Relaxed surfaces of GeCo5 (P-62m)

Miller indices refer to the conventional cell with roughly a = 4.3 Å, c = 4.1 Å. A slab's termination, or an adsorbate's site, needn't be the most stable one. Unless it was free, the lattice is the bulk crystal's, which may come from another functional.

A (0001) slab (15 Co and 3 Ge atoms, net moment 25.9 μB), relaxed in r2SCAN with the first 6 atoms held:
18
Lattice="4.3332 0 0 -2.1666 3.7527 0 0 0 24.2859" pbc="T T F"
Ge 0 0 11.116
Co 2.167 1.251 11.116
Co 0 2.502 11.116
Co 1.439 0 13.17
Co -0.719 1.246 13.17
Co 1.447 2.506 13.17
Ge 0 0 6.79
Co 2.167 1.251 7.126
Co 0 2.502 7.126
Co 1.418 0 9.058
Co -0.709 1.228 9.058
Co 1.458 2.525 9.058
Ge 0 0 15.203
Co 2.167 1.251 15.236
Co 0 2.502 15.236
Co 1.447 0 17.239
Co -0.723 1.253 17.239
Co 1.443 2.5 17.239

A (11-20) slab (25 Co and 5 Ge atoms, net moment 44.1 μB), relaxed in r2SCAN with the first 12 atoms held:
30
Lattice="4.1063 0 0 0 7.5053 0 0 0 23.4141" pbc="T T F"
Ge 0 0 9.904
Co 0 2.502 9.904
Co 0 5.004 9.904
Co 2.053 0 11.343
Co 2.053 2.506 11.351
Co 2.053 4.999 11.351
Co 0 1.251 12.071
Ge 0 3.753 12.071
Co 0 6.254 12.071
Co 2.053 1.246 13.518
Co 2.053 3.753 13.51
Co 2.053 6.259 13.518
Co 2.053 0 7.16
Co 2.053 2.433 7.16
Co 2.053 5.072 7.16
Ge 0 3.753 7.429
Co 0 1.263 7.747
Co 0 6.242 7.747
Co 2.053 1.246 9.212
Co 2.053 3.753 9.185
Co 2.053 6.259 9.212
Ge 0 0 14.23
Co 0 2.526 14.238
Co 0 4.98 14.238
Co 2.053 2.48 15.703
Co 2.053 5.025 15.703
Co 2.053 0 15.765
Co 0 1.261 16.287
Co 0 6.244 16.287
Ge 0 3.753 16.511

A (10-10) slab (30 Co and 6 Ge atoms, net moment 53.5 μB), relaxed in r2SCAN with the first 16 atoms held:
36
Lattice="4.1063 0 0 0 8.6664 0 0 0 25.278" pbc="T T F"
Co 2.053 0.728 10.763
Ge 0 2.167 10.763
Co 2.053 5.061 10.763
Ge 0 6.5 10.763
Co 0 0 12.014
Co 2.053 2.886 12.009
Co 0 4.333 12.014
Co 2.053 7.219 12.009
Co 2.053 0.719 13.269
Co 0 2.167 13.264
Co 2.053 5.053 13.269
Co 0 6.5 13.264
Ge 0 0 14.515
Co 2.053 2.894 14.515
Ge 0 4.333 14.515
Co 2.053 7.227 14.515
Ge 0 8.614 6.984
Co 2.053 7.272 7.181
Co 2.053 0.772 8.259
Co 0 2.127 8.311
Co 0 6.443 8.3
Co 2.053 5.06 8.359
Co 2.053 2.899 9.449
Co 0 4.298 9.442
Co 0 0.002 9.518
Co 2.053 7.223 9.541
Co 2.053 0.723 15.741
Co 0 2.169 15.758
Co 2.053 5.06 15.828
Co 0 6.464 15.838
Co 2.053 7.225 16.918
Co 2.053 2.929 17.023
Co 0 4.291 16.968
Co 0 8.606 16.977
Co 2.053 0.765 18.101
Ge 0 2.106 18.29

A (11-21) slab (30 Co and 6 Ge atoms, net moment 52.8 μB), relaxed in r2SCAN with the first 12 atoms held:
36
Lattice="5.9698 0 0 1.2519 5.8371 0 0 0 23.9229" pbc="T T F"
Co 2.825 0.675 10.842
Co 1.252 2.62 10.842
Ge 5.649 4.566 10.842
Co 5.287 1.051 11.164
Co 3.715 3.002 11.157
Co 2.136 4.949 11.164
Ge 1.252 1.012 12.759
Co 5.649 2.958 12.759
Co 4.076 4.903 12.759
Co 3.709 1.395 13.08
Co 2.142 3.334 13.08
Co 6.539 5.285 13.073
Ge 0.01 0.008 6.862
Co 4.357 1.902 7.069
Co 2.774 3.861 7.069
Co 5.32 4.3 7.337
Co 2.437 0.344 7.383
Co 0.847 2.31 7.383
Co 4.399 0.308 8.913
Ge 2.803 2.265 8.928
Co 1.224 4.237 8.913
Co 0.885 0.715 9.243
Co 5.283 2.662 9.247
Co 3.711 4.608 9.247
Co 5.633 1.313 14.677
Ge 4.083 3.301 14.686
Co 2.465 5.232 14.677
Co 2.139 1.729 14.994
Co 6.558 3.715 15.009
Co 5.008 5.634 15.009
Co 3.982 1.654 16.57
Co 2.452 3.546 16.57
Co 2.119 0.092 16.78
Co 0.535 2.053 16.78
Co 4.964 4.012 16.851
Ge 6.871 5.554 16.866

A (0001) slab (15 Co and 3 Ge atoms, net moment 23.6 μB), relaxed in RPBE with the first 9 atoms held:
18
Lattice="4.4049 0 0 -2.2025 3.8148 0 0 0 24.3523" pbc="T T F"
Ge 0 0 5.542
Co 2.202 1.272 5.829
Co 0 2.543 5.829
Co 1.452 0 7.809
Co -0.726 1.257 7.809
Co 1.477 2.558 7.809
Ge 0 0 9.893
Co 2.202 1.272 9.893
Co 0 2.543 9.893
Co 1.483 0 11.961
Co -0.742 1.284 11.961
Co 1.461 2.53 11.961
Ge 0 0 14.013
Co 2.202 1.272 14.047
Co 0 2.543 14.047
Co 1.473 0 16.069
Co -0.737 1.276 16.069
Co 1.466 2.539 16.069

A (0001) slab with O added as an adsorbate (45 Co, 9 Ge and 1 O atoms, net moment 72 μB), relaxed in RPBE with the first 27 atoms held:
55
Lattice="0 7.6295 0 -6.6074 3.8148 0 0 0 24.3523" pbc="T T F"
Ge 0 0 5.542
Ge -2.202 3.815 5.542
Ge -4.405 7.63 5.542
Co -2.202 1.272 5.829
Co -4.405 2.543 5.829
Co 0 2.543 5.829
Co -4.405 5.086 5.829
Co 0 5.086 5.829
Co -2.202 6.358 5.829
Co -0.726 1.257 7.809
Co -2.928 2.558 7.809
Co -5.156 3.815 7.809
Co -0.751 3.815 7.809
Co -2.928 5.072 7.809
Co -5.131 6.372 7.809
Co -0.726 6.372 7.809
Co -2.953 7.63 7.809
Co -5.131 8.887 7.809
Ge 0 0 9.893
Co -2.202 1.272 9.893
Co -4.405 2.543 9.893
Co 0 2.543 9.893
Ge -2.202 3.815 9.893
Co -4.405 5.086 9.893
Co 0 5.086 9.893
Co -2.202 6.358 9.893
Ge -4.405 7.63 9.893
Co -2.947 2.525 11.949
Co -0.733 1.277 11.974
Co -5.135 3.818 11.974
Co -0.711 3.813 11.957
Co -2.949 5.105 11.957
Co -5.143 6.351 11.972
Co -0.735 6.357 11.965
Co -2.928 7.639 11.964
Co -5.136 8.913 11.964
Co -2.189 1.271 14.044
Co -4.412 2.555 14.044
Ge -2.209 3.803 13.969
Co -2.207 6.356 14.019
Ge -4.412 7.618 14.036
Co -6.606 8.896 14.019
Ge -6.606 3.817 14.089
Co -4.424 5.079 14.061
Co -6.604 6.338 14.061
Co -2.945 2.529 16.046
Co -0.75 3.832 16.01
Co -2.913 5.081 16.01
Co -0.767 6.301 16.039
Co -2.933 7.63 16.05
Co -5.141 8.905 16.05
Co -0.791 1.273 16.197
Co -5.109 3.766 16.197
Co -5.128 6.377 16.176
O -5.877 5.08 17.294

A (0001) slab with O added as an adsorbate (45 Co, 9 Ge and 1 O atoms, net moment 71.9 μB), relaxed in RPBE with the first 27 atoms held:
55
Lattice="0 7.6295 0 -6.6074 3.8148 0 0 0 24.3523" pbc="T T F"
Ge 0 0 5.542
Ge -2.202 3.815 5.542
Ge -4.405 7.63 5.542
Co -2.202 1.272 5.829
Co -4.405 2.543 5.829
Co 0 2.543 5.829
Co -4.405 5.086 5.829
Co 0 5.086 5.829
Co -2.202 6.358 5.829
Co -0.726 1.257 7.809
Co -2.928 2.558 7.809
Co -5.156 3.815 7.809
Co -0.751 3.815 7.809
Co -2.928 5.072 7.809
Co -5.131 6.372 7.809
Co -0.726 6.372 7.809
Co -2.953 7.63 7.809
Co -5.131 8.887 7.809
Ge 0 0 9.893
Co -2.202 1.272 9.893
Co -4.405 2.543 9.893
Co 0 2.543 9.893
Ge -2.202 3.815 9.893
Co -4.405 5.086 9.893
Co 0 5.086 9.893
Co -2.202 6.358 9.893
Ge -4.405 7.63 9.893
Co -0.738 1.278 11.961
Co -2.946 2.527 11.959
Co -5.131 3.815 11.961
Co -0.716 3.815 11.959
Co -2.946 5.102 11.959
Co -5.148 6.342 11.962
Co -0.738 6.351 11.961
Co -2.918 7.63 11.962
Co -5.148 8.917 11.962
Ge -2.202 3.815 13.99
Ge -4.405 7.63 13.981
Ge 0 0 14.066
Co -2.187 1.271 14.054
Co -0.008 2.529 14.054
Co -4.413 2.557 14.054
Co -4.413 5.073 14.054
Co -0.008 5.1 14.054
Co -2.187 6.358 14.054
Co -2.935 2.545 16.043
Co -0.737 3.815 16.043
Co -2.935 5.084 16.043
Co -5.122 6.387 16.041
Co -2.971 7.63 16.041
Co -5.122 8.872 16.041
Co -0.76 1.316 16.181
Co -5.088 3.815 16.181
Co -0.76 6.313 16.181
O 0 0 17.286

A (0001) slab with O added as an adsorbate (45 Co, 9 Ge and 1 O atoms, net moment 72.2 μB), relaxed in RPBE with the first 27 atoms held:
55
Lattice="0 7.6295 0 -6.6074 3.8148 0 0 0 24.3523" pbc="T T F"
Ge 0 0 5.542
Ge -2.202 3.815 5.542
Ge -4.405 7.63 5.542
Co -2.202 1.272 5.829
Co -4.405 2.543 5.829
Co 0 2.543 5.829
Co -4.405 5.086 5.829
Co 0 5.086 5.829
Co -2.202 6.358 5.829
Co -0.726 1.257 7.809
Co -2.928 2.558 7.809
Co -5.156 3.815 7.809
Co -0.751 3.815 7.809
Co -2.928 5.072 7.809
Co -5.131 6.372 7.809
Co -0.726 6.372 7.809
Co -2.953 7.63 7.809
Co -5.131 8.887 7.809
Ge 0 0 9.893
Co -2.202 1.272 9.893
Co -4.405 2.543 9.893
Co 0 2.543 9.893
Ge -2.202 3.815 9.893
Co -4.405 5.086 9.893
Co 0 5.086 9.893
Co -2.202 6.358 9.893
Ge -4.405 7.63 9.893
Co -0.742 1.278 11.966
Co -2.938 2.533 11.966
Co -5.131 3.813 11.964
Co -0.724 3.814 11.961
Co -2.939 5.094 11.964
Co -0.74 6.35 11.961
Co -5.144 6.352 11.964
Co -2.927 7.633 11.966
Co -5.143 8.911 11.961
Ge 0.001 0.008 14.03
Co -2.202 1.272 14.044
Ge -2.21 3.811 14.03
Co -4.405 5.086 14.034
Co 0 5.086 14.024
Ge -4.398 7.625 14.03
Co -4.392 2.542 14.051
Co -0.007 2.533 14.051
Co -2.208 6.369 14.051
Co -0.699 3.842 16.046
Co -0.728 6.314 16.046
Co -5.181 8.918 16.046
Co -0.701 1.231 16.149
Co -2.918 2.592 16.149
Co -5.114 3.818 16.056
Co -2.952 5.106 16.056
Co -5.148 6.335 16.056
Co -2.988 7.621 16.149
O -2.202 1.272 17.277
